Relaxed surfaces of Cs2BaGa4Zn4Sb8O32 (P2)

Miller indices refer to the conventional cell with roughly a = 10.2 Å, b = 6.2 Å, c = 10.3 Å, beta = 90.2°. A slab's termination, or an adsorbate's site, needn't be the most stable one. Unless it was free, the lattice is the bulk crystal's, which may come from another functional.

A (100) slab (4 Ba, 8 Cs, 16 Ga, 128 O, 32 Sb and 16 Zn atoms), relaxed in r2SCAN with the first 112 atoms held:
204
Lattice="6.2504 0 0 0 20.3853 0 0 0 36.8706" pbc="T T F"
O 3.219 6.731 12.949
O 3.219 16.924 12.949
O 6.161 6.746 12.956
O 6.161 16.938 12.956
Cs 6.234 0 13.313
Cs 6.234 10.193 13.313
O 6.161 3.447 13.669
O 3.219 3.462 13.676
O 6.161 13.639 13.669
O 3.219 13.654 13.676
Zn 1.567 3.549 14.827
Zn 1.567 13.741 14.827
Ga 4.687 3.558 14.949
Sb 0.001 6.795 14.896
Sb 3.13 6.837 14.875
O 1.556 8.14 14.854
O 4.702 8.092 14.924
Ga 4.687 13.751 14.949
Sb 0.001 16.987 14.896
Sb 3.13 17.03 14.875
O 1.556 18.332 14.854
O 4.702 18.285 14.924
O 1.572 5.552 14.972
O 1.572 15.744 14.972
O 4.685 5.511 15.108
O 4.685 15.703 15.108
O 1.551 1.521 15.418
O 4.695 1.524 15.382
O 1.551 11.713 15.418
O 4.695 11.717 15.382
O 3.186 3.481 16.347
O 3.186 13.673 16.347
O 6.187 3.496 16.357
O 6.187 13.689 16.357
Sb 3.118 1.542 16.676
Sb 0.006 1.562 16.718
Sb 3.118 11.734 16.676
Sb 0.006 11.755 16.718
O 0.129 7.11 16.84
O 3.005 7.124 16.824
O 0.084 9.817 16.821
O 3.038 9.812 16.836
O 0.129 17.302 16.84
O 3.005 17.317 16.824
O 0.084 20.009 16.821
O 3.038 20.004 16.836
Ga 1.564 8.555 16.896
Zn 4.683 8.646 16.931
Ga 1.564 18.748 16.896
Zn 4.683 18.839 16.931
O 4.68 1.671 17.954
O 1.567 1.832 18.007
O 4.68 11.863 17.954
O 1.567 12.025 18.007
Ba 1.555 5.098 18.435
Cs 4.678 5.098 18.435
Ba 1.555 15.291 18.435
Cs 4.678 15.291 18.435
O 1.567 8.364 18.864
O 4.68 8.526 18.917
O 1.567 18.557 18.864
O 4.68 18.718 18.917
Zn 4.683 1.55 19.94
Zn 4.683 11.743 19.94
O 0.084 0.38 20.049
O 3.038 0.385 20.034
Ga 1.564 1.642 19.975
O 0.129 3.087 20.03
O 3.005 3.073 20.046
O 0.084 10.572 20.049
O 3.038 10.577 20.034
Ga 1.564 11.834 19.975
O 0.129 13.279 20.03
O 3.005 13.265 20.046
Sb 0.006 8.634 20.153
Sb 3.118 8.655 20.194
Sb 0.006 18.827 20.153
Sb 3.118 18.847 20.194
O 3.186 6.716 20.524
O 6.187 6.7 20.514
O 3.186 16.908 20.524
O 6.187 16.893 20.514
O 1.551 8.676 21.452
O 4.695 8.672 21.489
O 1.551 18.868 21.452
O 4.695 18.865 21.489
O 4.685 4.686 21.762
O 4.685 14.878 21.762
O 4.702 2.104 21.947
O 1.572 4.645 21.898
Ga 4.687 6.638 21.921
O 4.702 12.297 21.947
O 1.572 14.837 21.898
Ga 4.687 16.831 21.921
O 1.556 2.057 22.017
Sb 0.001 3.402 21.975
Sb 3.13 3.359 21.996
Zn 1.567 6.648 22.043
O 1.556 12.249 22.017
Sb 0.001 13.594 21.975
Sb 3.13 13.552 21.996
Zn 1.567 16.841 22.043
O 3.219 6.735 23.195
O 6.161 6.75 23.201
O 3.219 16.927 23.195
O 6.161 16.942 23.201
Cs 6.234 0.004 23.558
Cs 6.234 10.196 23.558
O 3.219 3.466 23.921
O 6.161 3.451 23.915
O 6.161 13.643 23.915
O 3.219 13.658 23.921
Cs 4.657 15.378 8.296
O 1.569 8.131 8.527
O 4.684 8.428 8.509
O 1.566 18.558 8.518
O 4.681 18.683 8.515
Ba 1.586 5.235 8.878
O 0.079 0.454 9.526
O 3.04 0.453 9.502
O 0.093 10.534 9.544
O 3.032 10.538 9.516
Sb 0.004 8.571 9.72
Sb 3.124 8.588 9.745
Sb 0.012 18.822 9.733
Zn 4.682 1.471 9.778
O 0.156 3.042 9.797
O 2.995 3.027 9.809
Zn 4.688 11.665 9.819
O 0.087 13.073 9.81
O 3.052 13.066 9.822
Sb 3.108 18.838 9.76
Ga 1.565 1.549 9.914
Ga 1.568 11.743 9.911
O 3.192 6.677 10.308
O 6.19 6.664 10.303
O 3.216 16.965 10.357
O 6.154 16.954 10.354
O 1.557 8.727 11.066
O 4.696 8.686 11.104
O 1.552 19.027 11.073
O 4.691 19.048 11.089
O 4.687 4.682 11.541
O 4.685 14.857 11.477
O 1.576 4.66 11.617
Ga 4.688 6.677 11.632
O 1.574 14.797 11.644
O 4.705 2.097 11.714
Sb 6.241 3.415 11.741
Sb 6.243 13.592 11.729
Zn 1.566 16.874 11.676
Ga 4.686 16.934 11.668
O 1.566 2.047 11.815
Sb 3.147 3.375 11.761
O 1.565 12.2 11.821
O 4.702 12.257 11.78
Sb 3.141 13.55 11.752
Zn 1.568 6.801 11.858
O 1.565 8.189 25.05
Zn 1.568 13.588 25.012
Sb 3.141 6.839 25.118
Sb 6.243 6.797 25.141
O 4.702 8.132 25.091
Sb 3.147 17.014 25.11
Sb 6.241 16.974 25.13
O 1.566 18.342 25.055
Zn 1.566 3.515 25.194
Ga 4.686 3.455 25.203
O 1.574 5.592 25.226
Ga 4.688 13.712 25.238
O 4.705 18.292 25.157
O 1.576 15.729 25.253
O 4.687 15.707 25.329
O 4.685 5.533 25.394
O 4.691 1.341 25.782
O 1.552 1.362 25.797
O 1.557 11.662 25.805
O 4.696 11.703 25.767
O 3.216 3.425 26.514
O 6.154 3.435 26.517
O 3.192 13.712 26.562
O 6.19 13.725 26.567
O 3.052 7.323 27.048
Ga 1.568 8.646 26.959
Ga 1.565 18.841 26.957
Sb 0.012 1.567 27.138
Sb 3.108 1.551 27.111
O 0.087 7.316 27.06
Zn 4.688 8.724 27.051
Sb 3.124 11.801 27.125
O 0.156 17.347 27.073
O 2.995 17.362 27.062
Zn 4.682 18.918 27.093
Sb 0.004 11.818 27.151
O 0.093 9.855 27.326
O 0.079 19.935 27.345
O 3.032 9.851 27.355
O 3.04 19.936 27.368
Ba 1.586 15.155 27.993
O 1.569 12.258 28.344
O 4.681 1.706 28.356
O 1.566 1.831 28.353
O 4.684 11.961 28.362
Cs 4.657 5.011 28.575

A (001) slab (4 Ba, 8 Cs, 16 Ga, 128 O, 32 Sb and 16 Zn atoms), relaxed in r2SCAN with the first 112 atoms held:
204
Lattice="6.2504 0 0 0 20.4906 0 0 0 36.7653" pbc="T T F"
O 0.084 6.737 12.909
O 3.038 6.722 12.904
O 0.084 16.982 12.909
O 3.038 16.967 12.904
Cs 6.234 0 13.286
Cs 6.234 10.245 13.286
O 0.084 3.509 13.664
O 3.038 3.524 13.668
O 0.084 13.754 13.664
O 3.038 13.769 13.668
Zn 4.683 3.618 14.834
Sb 0.006 6.839 14.847
Sb 3.118 6.881 14.827
O 1.551 8.139 14.806
O 4.695 8.176 14.81
Zn 4.683 13.863 14.834
Sb 0.006 17.085 14.847
Sb 3.118 17.126 14.827
O 1.551 18.384 14.806
O 4.695 18.421 14.81
Ga 1.564 3.583 14.925
Ga 1.564 13.828 14.925
O 4.68 5.603 14.955
O 4.68 15.849 14.955
O 1.567 5.55 15.117
O 1.567 15.796 15.117
O 1.556 1.54 15.34
O 1.556 11.785 15.34
O 4.702 1.611 15.387
O 4.702 11.856 15.387
O 0.129 3.527 16.37
O 3.005 3.511 16.356
O 0.129 13.772 16.37
O 3.005 13.756 16.356
Sb 3.13 1.561 16.642
Sb 3.13 11.806 16.642
Sb 0.001 1.582 16.685
O 3.219 9.881 16.748
O 6.161 9.887 16.733
Sb 0.001 11.827 16.685
O 3.219 20.126 16.748
O 6.161 20.133 16.733
O 3.186 7.21 16.766
O 6.187 7.2 16.781
Ga 4.687 8.608 16.844
Zn 1.567 8.729 16.834
O 6.187 17.445 16.781
O 3.186 17.455 16.766
Ga 4.687 18.853 16.844
Zn 1.567 18.975 16.834
O 1.572 1.658 17.928
O 1.572 11.903 17.928
O 4.685 1.794 17.969
O 4.685 12.039 17.969
Ba 1.555 5.121 18.383
Cs 4.678 5.121 18.383
Ba 1.555 15.366 18.383
Cs 4.678 15.366 18.383
O 4.685 8.448 18.796
O 1.572 8.584 18.837
O 4.685 18.693 18.796
O 1.572 18.829 18.837
Zn 1.567 1.512 19.931
Ga 4.687 1.634 19.921
Zn 1.567 11.758 19.931
Ga 4.687 11.879 19.921
O 3.219 0.361 20.017
O 6.161 0.354 20.032
O 3.186 3.031 19.999
O 6.187 3.042 19.984
O 3.219 10.606 20.017
O 6.161 10.6 20.032
O 3.186 13.277 19.999
O 6.187 13.287 19.984
Sb 0.001 8.66 20.081
Sb 3.13 8.681 20.123
Sb 0.001 18.905 20.081
Sb 3.13 18.926 20.123
O 0.129 6.715 20.395
O 3.005 6.731 20.409
O 0.129 16.96 20.395
O 3.005 16.976 20.409
O 4.702 8.631 21.378
O 1.556 8.701 21.425
O 1.556 18.947 21.425
O 4.702 18.876 21.378
O 1.567 4.691 21.648
O 1.567 14.937 21.648
O 4.68 4.638 21.81
Ga 1.564 6.659 21.84
O 4.68 14.883 21.81
Ga 1.564 16.904 21.84
Sb 0.006 3.402 21.918
Sb 3.118 3.36 21.938
Zn 4.683 6.624 21.931
Sb 0.006 13.648 21.918
Sb 3.118 13.606 21.938
Zn 4.683 16.869 21.931
O 1.551 2.103 21.959
O 4.695 2.066 21.955
O 1.551 12.348 21.959
O 4.695 12.311 21.955
O 0.084 6.733 23.102
O 3.038 6.718 23.097
O 0.084 16.978 23.102
O 3.038 16.963 23.097
Cs 6.234 10.242 23.479
Cs 6.234 20.487 23.479
O 0.084 3.505 23.856
O 3.038 3.52 23.861
O 0.084 13.75 23.856
O 3.038 13.765 23.861
Cs 4.66 5.235 8.335
O 4.685 8.394 8.505
O 1.571 8.623 8.498
O 4.68 18.547 8.478
O 1.564 18.607 8.485
Ba 1.578 15.391 8.788
O 3.234 10.711 9.501
O 6.151 10.71 9.527
O 3.197 0.325 9.552
O 6.172 0.321 9.585
Sb 3.135 8.707 9.747
Sb 6.247 8.69 9.718
Sb 6.228 18.839 9.694
Sb 3.143 18.855 9.717
Zn 1.559 1.496 9.815
O 3.216 2.854 9.826
O 6.137 2.86 9.815
O 3.183 13.29 9.797
O 6.175 13.303 9.786
Ga 4.677 1.506 9.949
Zn 1.57 11.647 9.857
Ga 4.688 11.865 9.854
O 0.081 6.809 10.311
O 3.047 6.821 10.315
O 0.121 16.928 10.26
O 3.004 16.94 10.265
O 1.558 8.911 11.073
O 4.698 8.871 11.059
O 4.693 18.928 11.053
O 1.555 18.986 11.079
O 1.563 4.676 11.463
O 1.564 14.952 11.46
O 4.675 4.63 11.57
Ga 1.565 6.705 11.587
Sb 0.005 3.417 11.723
Sb 3.106 3.378 11.744
Zn 4.684 6.76 11.693
Sb 6.249 13.678 11.736
O 4.675 14.891 11.666
Zn 4.682 16.92 11.667
Ga 1.563 17.054 11.69
O 4.68 2.027 11.849
O 1.545 2.09 11.788
O 4.686 12.307 11.768
O 1.549 12.36 11.763
Sb 3.116 13.639 11.755
O 4.68 18.46 24.916
Sb 3.116 6.848 25.011
Sb 6.249 6.809 25.03
O 1.549 8.127 25.002
O 4.686 8.18 24.997
Sb 0.005 17.07 25.043
Sb 3.106 17.109 25.021
O 1.545 18.397 24.977
Ga 1.563 3.433 25.076
Zn 4.682 3.567 25.098
O 4.675 5.596 25.1
Zn 4.684 13.727 25.072
Ga 1.565 13.782 25.179
O 4.675 15.857 25.195
O 1.564 5.535 25.305
O 1.563 15.811 25.302
O 1.555 1.5 25.686
O 4.693 1.559 25.712
O 1.558 11.575 25.693
O 4.698 11.616 25.707
O 3.004 3.547 26.5
O 0.121 3.559 26.505
O 0.081 13.678 26.455
O 3.047 13.666 26.45
Ga 4.677 18.981 26.816
Ga 4.688 8.622 26.911
Zn 1.57 8.84 26.909
O 3.216 17.633 26.94
Sb 3.143 1.631 27.048
O 3.183 7.197 26.968
O 6.175 7.184 26.979
Sb 3.135 11.78 27.019
Sb 6.247 11.797 27.047
O 6.137 17.627 26.95
Zn 1.559 18.991 26.95
Sb 6.228 1.647 27.072
O 6.151 9.777 27.238
O 3.197 20.162 27.213
O 6.172 20.166 27.18
O 3.234 9.776 27.264
Ba 1.578 5.095 27.977
O 1.564 1.88 28.281
O 4.68 1.94 28.287
O 1.571 11.864 28.267
O 4.685 12.093 28.26
Cs 4.66 15.252 28.43

A (011) slab (2 Ba, 4 Cs, 8 Ga, 64 O, 16 Sb and 8 Zn atoms), relaxed in r2SCAN with the first 45 atoms held:
102
Lattice="10.2453 0 0 -0.0038 11.9564 0 0 0 28.1258" pbc="T T F"
Ga 6.663 1.053 11.878
O 2.106 1.161 11.929
Ga 8.608 7.118 11.929
Sb 6.839 4.595 12.223
O 0.361 10.59 12.337
O 3.031 10.592 12.299
Sb 8.681 10.727 12.316
O 6.731 11.036 12.358
O 1.794 8.077 12.515
Cs 5.121 8.434 12.726
O 8.448 8.783 12.948
O 3.527 5.829 13.124
O 9.887 6.252 13.128
Sb 1.582 6.164 13.179
O 7.2 6.28 13.175
Sb 3.364 0.325 13.254
O 8.139 3.753 13.518
Ga 1.634 9.741 13.538
Ga 3.583 3.847 13.592
O 5.55 4.009 13.694
O 6.722 1.354 13.792
O 1.54 4.205 13.802
O 3.524 2.005 14.191
O 8.631 10.975 14.312
O 4.638 11.355 14.519
Zn 8.729 5.473 14.592
O 2.066 11.471 14.608
Zn 6.624 11.456 14.585
O 3.042 9.01 14.849
Sb 6.881 2.951 14.865
O 0.354 9.065 14.852
Sb 8.66 9.059 14.954
O 1.658 6.402 15.169
O 6.715 9.26 15.228
Ba 5.121 6.799 15.392
O 3.511 4.314 15.568
O 8.584 7.178 15.644
Sb 1.561 4.492 15.824
O 7.21 4.568 15.937
Sb 3.402 10.623 15.919
O 9.881 4.535 15.956
Zn 3.618 2.139 16.203
O 8.176 2.112 16.2
Zn 1.512 8.113 16.211
O 5.603 2.244 16.264
O 7.824 7.412 8.257
O 6.629 4.742 8.427
O 8.232 2.176 8.843
Zn 6.476 2.948 9.201
O 4.545 2.722 9.259
O 0.127 0.367 9.402
Sb 7.039 6.188 9.507
Zn 8.523 8.707 9.47
O 2.996 0.36 9.614
Sb 8.523 0.502 9.672
O 1.874 9.588 9.848
Ba 4.557 10.452 9.838
O 6.59 0.368 9.971
O 3.439 7.32 10.091
O 8.578 10.415 10.304
Sb 1.643 7.847 10.537
O 9.939 7.752 10.542
Sb 3.546 1.905 10.607
Zn 1.375 11.402 10.584
O 7.195 7.768 10.751
O 8.243 5.349 10.912
O 5.629 5.518 10.946
Cs 0.083 3.259 11.01
Zn 3.666 5.505 10.952
O 1.587 5.867 11.212
O 6.71 2.898 11.294
O 8.663 0.722 11.701
O 3.406 3.587 11.652
O 4.725 0.887 11.873
O 1.62 2.597 16.499
Cs 10.205 0.06 16.713
O 6.979 11.567 16.866
O 3.509 0.28 16.961
O 8.729 9.359 16.976
Ga 6.692 9.703 17.107
O 4.739 9.663 17.177
Ga 8.652 3.873 17.347
O 2.078 9.865 17.279
O 3.257 7.42 17.459
Sb 6.711 1.415 17.612
Sb 8.641 7.357 17.584
O 0.335 7.495 17.828
O 1.822 4.913 17.891
O 6.846 8.025 18.037
O 8.411 5.619 18.273
Sb 1.631 2.73 18.473
O 3.542 2.743 18.522
Ga 1.862 6.628 18.504
O 7.426 2.908 18.553
O 10.036 3.065 18.626
Sb 3.307 9.103 18.597
Ga 3.658 0.506 18.839
O 5.497 0.832 18.971
O 1.831 0.938 19.191
Cs 5.496 4.907 19.202
O 3.653 10.644 19.611
O 2.437 7.846 19.821

A (121) slab (4 Ba, 8 Cs, 16 Ga, 128 O, 32 Sb and 16 Zn atoms), relaxed in r2SCAN with the first 84 atoms held:
204
Lattice="14.4545 0 0 0.0745 15.7429 0 0 0 29.5446" pbc="T T F"
O 2.796 6.571 12.527
O 9.909 14.518 12.507
Sb 3.472 2.413 12.623
Sb 10.78 10.303 12.63
O 12.425 6.068 12.75
O 0.431 14.028 12.708
O 7.604 6.088 12.76
O 5.167 13.83 12.811
O 2.641 9.391 12.949
O 9.849 1.565 13.064
Zn 5.791 5.141 13.149
Zn 1.474 5.208 13.12
Cs 7.265 9.106 13.123
Ga 8.649 13.119 13.109
O 11.888 8.784 13.212
Ga 13.144 12.979 13.17
O 4.606 0.965 13.324
O 9.294 4.283 13.522
O 14.115 4.276 13.543
O 2.172 12.274 13.484
Sb 10.983 0.063 13.64
O 6.908 12.063 13.557
O 4.468 3.776 13.736
Sb 3.749 7.926 13.658
O 11.885 11.581 13.777
O 9.949 7.066 13.927
Ga 10.784 3.116 14.029
Zn 3.688 11.062 14.002
O 7.589 14.575 14.049
O 2.774 15.004 14.097
O 12.3 14.42 14.152
O 5.043 6.629 14.304
O 0.326 6.822 14.27
O 2.542 2.212 14.428
O 9.83 10.102 14.4
Sb 8.539 5.877 14.538
Sb 1.334 13.791 14.524
Cs 7.227 1.857 14.564
Sb 13.18 5.717 14.608
Ba 14.492 9.73 14.566
Sb 6.005 13.549 14.629
O 11.913 1.516 14.729
O 4.699 9.354 14.723
O 9.494 12.847 14.832
O 14.205 12.666 14.875
O 2.222 5.031 14.995
Ga 3.67 0.605 15.115
O 11.77 4.457 15.055
O 6.939 4.874 15.113
Zn 10.841 8.407 15.151
O 4.565 12.407 15.221
O 2.645 7.887 15.375
O 10.061 15.683 15.395
Sb 3.516 3.672 15.498
Sb 10.736 11.525 15.492
O 7.621 7.397 15.576
O 0.414 15.2 15.628
O 5.235 15.181 15.618
O 12.357 7.199 15.679
O 9.831 2.76 15.818
O 2.659 10.677 15.933
Cs 14.455 2.475 15.992
Ga 5.88 6.348 16.038
Ga 1.385 6.488 15.978
Zn 8.738 14.32 15.988
Zn 13.055 14.254 16.017
O 4.624 2.153 16.08
O 11.87 10.077 16.192
O 14.098 5.433 16.426
O 9.362 5.643 16.352
O 2.104 13.395 16.391
O 6.925 13.389 16.412
Sb 10.939 1.295 16.526
Sb 3.793 9.175 16.508
O 4.62 4.951 16.646
O 11.733 12.888 16.604
O 2.684 0.435 16.795
Zn 10.878 4.431 16.871
O 0.324 7.944 16.917
Ga 3.594 12.228 16.897
O 5.036 7.789 17.021
O 9.964 8.374 16.966
O 7.516 0.192 17.138
O 12.307 15.741 17.172
O 12.523 2.214 7.919
O 9.903 4.704 7.896
O 0.503 4.411 8.52
O 10.117 7.67 8.513
Sb 8.554 3.916 8.846
O 6.893 2.951 8.909
Sb 13.365 3.491 8.887
O 4.89 0.33 9.026
O 2.374 2.686 9.039
O 9.571 10.468 9.052
Zn 10.894 6.142 9.376
Sb 3.672 1.523 9.69
O 2.783 5.691 9.66
O 9.688 13.557 9.697
Cs 0.274 8.13 9.843
Sb 10.515 9.032 9.779
Ba 7.6 15.514 9.822
O 12.31 4.838 9.867
O 7.656 5.243 9.937
O 10.048 0.465 10.014
O 3.271 8.445 9.994
O 0.147 12.727 9.997
Ga 1.626 4.312 10.088
Cs 0.112 15.667 10.134
Zn 8.798 11.826 10.189
Ga 6.06 3.962 10.437
O 6.871 11.269 10.415
O 9.393 3.304 10.497
O 11.823 7.718 10.503
Zn 13.11 11.738 10.559
O 13.851 2.867 10.673
O 2.041 10.893 10.698
Sb 3.793 6.79 10.824
O 11.729 10.446 10.832
Sb 10.848 14.575 10.801
O 4.719 2.686 10.869
O 2.689 13.758 11.004
O 5.185 5.472 11.105
Zn 10.712 1.892 11.231
O 0.369 5.346 11.206
O 10.036 5.946 11.224
O 2.82 0.924 11.337
Ga 3.403 9.85 11.257
O 12.214 13.328 11.351
Sb 1.354 12.484 11.539
O 7.52 13.605 11.45
O 9.735 8.887 11.618
Sb 8.621 4.772 11.72
Sb 13.184 4.439 11.771
Sb 6.072 12.316 11.765
O 11.886 0.24 11.851
O 2.253 3.684 11.876
O 7.048 3.621 11.97
O 4.811 8.085 11.987
O 4.607 11.079 12.105
O 9.477 11.679 12.121
O 11.668 3.337 12.292
Ga 11.012 7.288 12.276
O 14.147 11.517 12.302
Zn 3.53 14.851 12.309
O 9.752 11.383 17.229
O 2.655 3.477 17.315
Sb 1.354 14.976 17.411
Ba 7.224 3.398 17.506
Sb 8.498 7.185 17.524
Sb 5.981 14.792 17.452
O 11.881 2.713 17.618
Sb 13.212 6.924 17.617
O 4.733 10.668 17.569
O 6.926 5.988 17.737
O 2.328 6.175 17.672
Cs 14.431 10.761 17.717
Zn 3.671 1.801 17.852
Ga 11.096 9.593 17.872
O 4.521 13.588 17.932
O 14.223 13.981 17.981
O 11.825 5.622 18.121
O 9.413 13.996 18.17
O 9.856 1.116 18.261
O 2.756 9.03 18.319
Sb 10.858 12.715 18.341
O 0.402 0.765 18.444
O 5.18 0.608 18.483
Sb 3.633 4.962 18.458
O 7.476 8.497 18.492
O 12.408 8.474 18.451
Zn 1.453 7.594 18.647
O 9.591 3.775 18.728
O 2.52 11.775 18.685
Ga 8.539 15.595 18.747
Zn 5.729 7.742 18.849
O 4.958 3.463 18.86
Ga 12.932 15.419 19.001
O 11.43 11.035 19.127
O 14.336 6.708 19.2
Cs 7.36 11.307 19.154
O 6.867 14.465 19.217
O 9.284 6.573 19.275
Sb 10.983 2.509 19.356
Ga 10.558 5.324 19.435
O 4.638 6.288 19.431
Sb 3.846 10.486 19.369
O 2.124 14.633 19.351
O 12.003 13.768 19.459
O 2.891 1.555 19.653
Zn 3.943 13.603 19.848
O 12.006 1.086 20.031
O 5.014 9.164 20.04
Sb 1.241 0.565 20.233
O 7.757 0.9 20.167
O 2.92 4.357 20.217
Sb 5.9 0.338 20.318
Ba 0.128 12.884 20.301
Ga 3.988 2.875 20.375
O 11.364 4.012 20.529
O 4.384 11.857 20.581
O 14.079 15.186 20.566
Cs 6.906 5.292 20.969
O 4.777 14.868 21.088
O 5.334 1.968 21.231

A (110) slab (2 Ba, 4 Cs, 8 Ga, 64 O, 16 Sb and 8 Zn atoms), relaxed in r2SCAN with the first 45 atoms held:
102
Lattice="10.1926 0 0 0.0038 12.0014 0 0 0 28.0953" pbc="T T F"
Zn 1.55 4.841 11.941
Zn 3.552 10.855 11.944
O 8.143 10.872 11.921
O 5.555 10.982 11.873
O 7.124 1.308 12.131
O 9.812 1.335 12.153
Sb 3.402 7.395 12.22
Sb 1.542 1.24 12.304
O 3.481 0.994 12.535
O 8.526 3.966 12.472
Cs 5.098 3.554 12.721
O 6.7 6.114 12.926
O 1.671 3.144 12.973
Sb 8.634 5.842 13.173
O 0.38 5.794 13.294
O 3.087 5.802 13.343
Sb 6.841 11.71 13.253
Zn 8.646 2.273 13.508
O 2.057 8.241 13.526
Zn 6.648 8.269 13.521
O 4.645 8.148 13.601
O 8.676 7.756 13.815
O 3.466 10.733 13.954
O 1.524 0.956 14.325
O 6.735 10.113 14.332
Ga 3.558 0.583 14.544
O 5.511 0.718 14.459
O 8.092 0.569 14.57
Ga 1.642 6.502 14.596
Sb 3.359 9.043 14.88
Sb 1.562 2.91 14.962
O 9.817 3.039 14.975
O 7.11 3.079 15.004
O 3.496 2.566 15.091
O 8.364 5.555 15.177
Ba 5.098 5.183 15.39
O 1.832 4.823 15.623
O 6.716 7.816 15.695
O 0.385 7.32 15.823
O 3.073 7.313 15.789
Sb 8.655 7.498 15.808
Sb 6.795 1.352 15.907
Ga 8.555 3.873 16.2
O 2.104 9.819 16.248
Ga 6.638 9.79 16.248
O 2.328 4.706 8.252
O 3.622 7.438 8.483
O 3.203 0.658 8.65
O 2.113 10.049 8.899
O 5.303 9.964 9.227
Ga 3.655 9.124 9.279
Sb 1.678 11.867 9.403
O 9.981 11.927 9.404
Ga 1.793 3.449 9.537
Sb 3.296 5.864 9.503
O 7.33 11.749 9.604
Ba 5.395 1.445 9.737
O 8.232 2.409 9.869
O 6.81 4.851 10.014
O 1.626 1.822 10.34
O 0.286 4.317 10.261
Sb 8.567 4.163 10.526
Sb 6.709 10.182 10.532
O 3.212 4.171 10.579
Ga 8.671 0.681 10.727
O 4.72 6.495 10.917
O 2.09 6.622 10.861
Ga 6.651 6.466 11.031
O 6.944 8.363 11.146
O 8.667 6.163 11.163
O 3.467 9.02 11.154
Cs 0.047 8.876 11.335
O 1.745 11.448 11.357
O 4.722 9.695 16.193
O 8.658 9.447 16.4
O 3.344 0.282 16.496
O 6.749 11.657 16.815
O 1.486 2.607 16.924
Cs 0.1 11.985 17.129
O 8.185 2.129 17.217
Zn 3.577 2.171 17.215
O 5.554 2.258 17.171
O 7.046 4.54 17.317
O 9.821 4.514 17.554
Sb 1.596 4.589 17.599
Zn 1.498 8.125 17.614
Sb 3.558 10.584 17.553
O 8.497 7.199 17.806
O 3.396 4.014 17.995
O 6.601 9.216 18.133
O 1.732 6.285 18.375
Sb 8.522 9.246 18.435
Sb 6.936 2.951 18.592
Zn 8.395 5.492 18.608
O 2.956 9.139 18.608
O 0.155 9.044 18.751
O 4.583 11.475 18.848
Zn 6.503 11.655 18.905
O 8.276 10.936 19.277
Cs 4.595 6.969 19.367
O 6.613 1.476 19.669
O 7.679 4.213 19.827
